Relaxed surfaces of Zr4C3O (Pm-3m)

Miller indices refer to the conventional cell with roughly a = 4.7 Å. A slab's termination, or an adsorbate's site, needn't be the most stable one. Unless it was free, the lattice is the bulk crystal's, which may come from another functional.

A (100) slab (9 C, 3 O and 12 Zr atoms), relaxed in r2SCAN with the first 8 atoms held:
24
Lattice="4.6745 0 0 0 4.6745 0 0 0 26.6862" pbc="T T F"
O 0 0 12.174
Zr 2.337 0 12.174
Zr 0 2.337 12.174
C 2.337 2.337 12.174
Zr 0 0 14.512
C 2.337 0 14.512
C 0 2.337 14.512
Zr 2.337 2.337 14.512
C 2.337 2.337 7.419
O 0 0 7.562
Zr 2.337 0 7.625
Zr 0 2.337 7.625
C 2.337 0 9.793
C 0 2.337 9.793
Zr 0 0 9.856
Zr 2.337 2.337 9.883
Zr 2.337 0 16.826
Zr 0 2.337 16.826
O 0 0 16.882
C 2.337 2.337 16.898
Zr 0 0 19.11
Zr 2.337 2.337 19.11
C 2.337 0 19.163
C 0 2.337 19.163
